Relaxed structures: P63/mmc Zr(0001) on F-43m BAs(111)A

13 cells of Zr(0001) on 12 of BAs(111)A, with [7-5-20] along [2-1-1]; the film is strained by +0.4% and +0.4% in the plane and −0.2% along its normal. The learned potential PET-MAD placed the film on the substrate, for up to three pairs of terminations. DFT then relaxed up to 6 Å on each side of the interface, with the rest of the substrate held and the rest of the film rigid, and the same atoms of each slab alone.

The interface (As96B96Zr65), relaxed in r2SCAN+rVV10:
257
Lattice="10.1409 5.8548 0 -10.1409 5.8548 0 0 0 46.08" pbc="T T F"
B -0.001 1.955 6.733
B -3.381 7.81 6.733
B 3.38 7.81 6.733
As -3.376 3.907 7.202
As 3.384 3.907 7.202
As 0.004 9.762 7.202
As -1.651 0.999 7.482
As 1.657 1.001 7.487
As 0.002 3.866 7.49
As -5.031 6.854 7.482
As -1.723 6.856 7.487
As 1.73 6.854 7.482
As 5.038 6.856 7.487
As -3.378 9.721 7.49
As 3.383 9.721 7.49
B -3.377 2.045 8.084
B 3.383 2.045 8.084
B -4.987 4.835 8.083
B -1.767 4.836 8.085
B 1.773 4.835 8.083
B 4.994 4.836 8.085
B 0.003 7.9 8.084
B -1.607 10.69 8.083
B 1.613 10.69 8.085
B 0.006 1.957 8.487
B -3.374 7.812 8.487
B 3.386 7.812 8.487
As -3.377 1.963 10.215
As 3.384 1.963 10.215
As -5.061 4.877 10.216
As -1.695 4.878 10.216
As 1.699 4.877 10.216
As 5.066 4.878 10.216
As 0.004 7.818 10.215
As -1.681 10.732 10.216
As 1.685 10.733 10.216
As 0.002 1.953 10.425
As -3.378 7.808 10.425
As 3.382 7.808 10.425
B -6.759 5.855 10.917
B 0.001 5.855 10.917
B 6.762 5.855 10.917
B -5.045 2.942 10.963
B -1.713 2.944 10.963
B 1.716 2.942 10.963
B 5.047 2.944 10.963
B -3.379 5.826 10.963
B 3.382 5.826 10.963
B -1.664 8.797 10.963
B 1.667 8.799 10.963
B 0.002 11.681 10.963
As 0 0 13.02
As -5.07 2.927 13.02
As -1.69 2.927 13.02
As 1.69 2.927 13.02
As 5.07 2.927 13.02
As -6.761 5.855 13.02
As -3.38 5.855 13.02
As 0 5.855 13.02
As 3.38 5.855 13.02
As 6.761 5.855 13.02
As -1.69 8.782 13.02
As 1.69 8.782 13.02
B -1.69 0.976 13.71
B 1.69 0.976 13.71
B -6.761 3.903 13.71
B -3.38 3.903 13.71
B 0 3.903 13.71
B 3.38 3.903 13.71
B 6.761 3.903 13.71
B -5.07 6.831 13.71
B -1.69 6.831 13.71
B 1.69 6.831 13.71
B 5.07 6.831 13.71
B 0 9.758 13.71
As -1.69 0.976 15.78
As 1.69 0.976 15.78
As -6.761 3.903 15.78
As -3.38 3.903 15.78
As 0 3.903 15.78
As 3.38 3.903 15.78
As 6.761 3.903 15.78
As -5.07 6.831 15.78
As -1.69 6.831 15.78
As 1.69 6.831 15.78
As 5.07 6.831 15.78
As 0 9.758 15.78
B -3.38 1.952 16.47
B 0 1.952 16.47
B 3.38 1.952 16.47
B -8.451 4.879 16.47
B -5.07 4.879 16.47
B -1.69 4.879 16.47
B 1.69 4.879 16.47
B 5.07 4.879 16.47
B 8.451 4.879 16.47
B -3.38 7.806 16.47
B 0 7.806 16.47
B 3.38 7.806 16.47
As -3.38 1.952 18.54
As 0 1.952 18.54
As 3.38 1.952 18.54
As -8.451 4.879 18.54
As -5.07 4.879 18.54
As -1.69 4.879 18.54
As 1.69 4.879 18.54
As 5.07 4.879 18.54
As 8.451 4.879 18.54
As -3.38 7.806 18.54
As 0 7.806 18.54
As 3.38 7.806 18.54
B 0 0 19.23
B -5.07 2.927 19.23
B -1.69 2.927 19.23
B 1.69 2.927 19.23
B 5.07 2.927 19.23
B -6.761 5.855 19.23
B -3.38 5.855 19.23
B 0 5.855 19.23
B 3.38 5.855 19.23
B 6.761 5.855 19.23
B -1.69 8.782 19.23
B 1.69 8.782 19.23
As 0 0 21.3
As -5.07 2.927 21.3
As -1.69 2.927 21.3
As 1.69 2.927 21.3
As 5.07 2.927 21.3
As -6.761 5.855 21.3
As -3.38 5.855 21.3
As 0 5.855 21.3
As 3.38 5.855 21.3
As 6.761 5.855 21.3
As -1.69 8.782 21.3
As 1.69 8.782 21.3
B -1.69 0.976 21.99
B 1.69 0.976 21.99
B -6.761 3.903 21.99
B -3.38 3.903 21.99
B 0 3.903 21.99
B 3.38 3.903 21.99
B 6.761 3.903 21.99
B -5.07 6.831 21.99
B -1.69 6.831 21.99
B 1.69 6.831 21.99
B 5.07 6.831 21.99
B 0 9.758 21.99
As -1.682 0.989 24.009
As -3.397 3.903 24.008
As 5.079 6.816 24.008
As -6.757 3.927 24.079
As 0.019 3.888 24.077
As 3.369 3.916 24.107
As 6.738 3.892 24.08
As -8.457 6.813 24.107
As -5.053 6.834 24.107
As -1.69 6.843 24.067
As 1.68 6.822 24.068
As 0.011 9.752 24.069
B -3.38 1.952 24.642
B -1.705 4.865 24.606
B 8.446 4.898 24.611
B 3.399 7.799 24.608
B -0.013 1.926 24.787
B 3.38 1.952 24.76
B -5.042 4.881 24.788
B 1.685 4.893 24.842
B 5.054 4.903 24.789
B -3.364 7.801 24.843
B 0.001 7.805 24.783
B 1.679 10.721 24.844
As -1.745 4.797 26.581
As 8.408 4.966 26.589
As 3.482 7.794 26.585
As 6.76 7.805 26.67
As -0.089 1.794 26.915
As -4.889 4.88 26.916
As 4.98 5.032 26.918
As -6.759 7.805 26.856
As 0.001 7.804 26.93
As 1.6 4.874 27.008
As -3.335 7.881 27.01
As 1.743 10.656 27.011
B 1.566 2.847 27.542
B -1.798 2.958 27.478
B 5.07 3.073 27.545
B -0.271 5.73 27.494
B -6.627 5.786 27.543
B 6.838 5.932 27.482
B 1.931 8.6 27.495
B 5.097 8.673 27.478
B -1.657 9.074 27.497
Zr -2.669 5.101 28.957
Zr 9.122 5.625 28.969
Zr 3.679 6.862 28.978
Zr 3.146 3.783 29.13
Zr -8.225 6.684 29.141
Zr -5.06 7.093 29.135
Zr -0.231 3.153 29.349
Zr -3.383 1.96 29.427
Zr -5.988 4.077 29.358
Zr 6.218 4.489 29.365
Zr 0.669 6.133 29.557
Zr -1.791 8.06 29.561
Zr 1.109 9.23 29.551
Zr 0.164 1.053 31.709
Zr 4.19 5.174 31.717
Zr -4.374 5.47 31.705
Zr -6.767 7.798 31.767
Zr -2.037 3.345 31.872
Zr 1.162 4.129 31.855
Zr -7.56 4.801 31.85
Zr 7.292 5.946 31.873
Zr -1.29 6.335 31.886
Zr 1.903 7.426 31.881
Zr 4.876 8.258 31.866
Zr -3.772 8.607 31.851
Zr -0.632 9.656 31.883
Zr -3.38 1.961 34.395
Zr -0.26 2.861 34.395
Zr 2.86 3.762 34.395
Zr -5.72 4.213 34.395
Zr 5.981 4.663 34.395
Zr -2.6 5.113 34.395
Zr 9.101 5.564 34.395
Zr 0.52 6.014 34.395
Zr -8.061 6.464 34.395
Zr 3.64 6.915 34.395
Zr -4.94 7.365 34.395
Zr -1.82 8.266 34.395
Zr 1.3 9.167 34.395
Zr 0.263 1.058 36.996
Zr 3.384 1.958 36.996
Zr -2.077 3.309 36.996
Zr 1.044 4.21 36.996
Zr -7.537 4.66 36.996
Zr 4.164 5.111 36.996
Zr -4.417 5.561 36.996
Zr 7.284 6.012 36.996
Zr -1.297 6.462 36.996
Zr 1.824 7.363 36.996
Zr 4.944 8.264 36.996
Zr -3.637 8.714 36.996
Zr -0.517 9.615 36.996
Zr -3.371 1.951 39.418
Zr -0.251 2.852 39.418
Zr 2.87 3.752 39.418
Zr -5.711 4.203 39.418
Zr 5.99 4.653 39.418
Zr -2.591 5.103 39.418
Zr 9.11 5.554 39.418
Zr 0.529 6.004 39.418
Zr -8.051 6.455 39.418
Zr 3.65 6.905 39.418
Zr -4.931 7.355 39.418
Zr -1.811 8.256 39.418
Zr 1.309 9.157 39.418

The strained slab of P63/mmc Zr(0001) alone (Zr65), relaxed in r2SCAN+rVV10:
65
Lattice="10.1409 5.8548 0 -10.1409 5.8548 0 0 0 24" pbc="T T F"
Zr -0.246 2.835 6.983
Zr 2.874 3.737 6.986
Zr -5.706 4.188 6.985
Zr 5.993 4.638 6.984
Zr -2.585 5.088 6.985
Zr 9.116 5.537 6.984
Zr 0.534 5.989 6.986
Zr -8.046 6.44 6.983
Zr 3.655 6.889 6.981
Zr -4.927 7.339 6.983
Zr 6.774 7.789 6.986
Zr -1.806 8.241 6.984
Zr 1.313 9.141 6.986
Zr 0.276 1.046 9.383
Zr -2.065 3.298 9.386
Zr 1.055 4.197 9.387
Zr -7.525 4.65 9.387
Zr 4.176 5.101 9.385
Zr -4.404 5.55 9.386
Zr 7.297 5.999 9.388
Zr -1.284 6.452 9.384
Zr 1.837 7.351 9.386
Zr -6.744 7.801 9.386
Zr 4.956 8.252 9.383
Zr -3.626 8.703 9.385
Zr -0.504 9.602 9.386
Zr -0.254 2.843 12.002
Zr 2.866 3.744 12.002
Zr -5.714 4.194 12.002
Zr 5.987 4.645 12.002
Zr -2.594 5.095 12.002
Zr 9.107 5.545 12.002
Zr 0.526 5.996 12.002
Zr -8.055 6.446 12.002
Zr 3.646 6.896 12.002
Zr -4.934 7.347 12.002
Zr 6.767 7.797 12.002
Zr -1.814 8.248 12.002
Zr 1.306 9.148 12.002
Zr 0.27 1.039 14.603
Zr -2.071 3.291 14.603
Zr 1.05 4.192 14.603
Zr -7.531 4.642 14.603
Zr 4.17 5.093 14.603
Zr -4.411 5.543 14.603
Zr 7.29 5.993 14.603
Zr -1.291 6.444 14.603
Zr 1.83 7.345 14.603
Zr -6.751 7.795 14.603
Zr 4.95 8.245 14.603
Zr -3.631 8.696 14.603
Zr -0.51 9.596 14.603
Zr -0.245 2.833 17.025
Zr 2.876 3.734 17.025
Zr -5.705 4.184 17.025
Zr 5.996 4.635 17.025
Zr -2.585 5.085 17.025
Zr 9.116 5.536 17.025
Zr 0.536 5.986 17.025
Zr -8.045 6.436 17.025
Zr 3.656 6.887 17.025
Zr -4.925 7.337 17.025
Zr 6.776 7.787 17.025
Zr -1.805 8.238 17.025
Zr 1.316 9.139 17.025
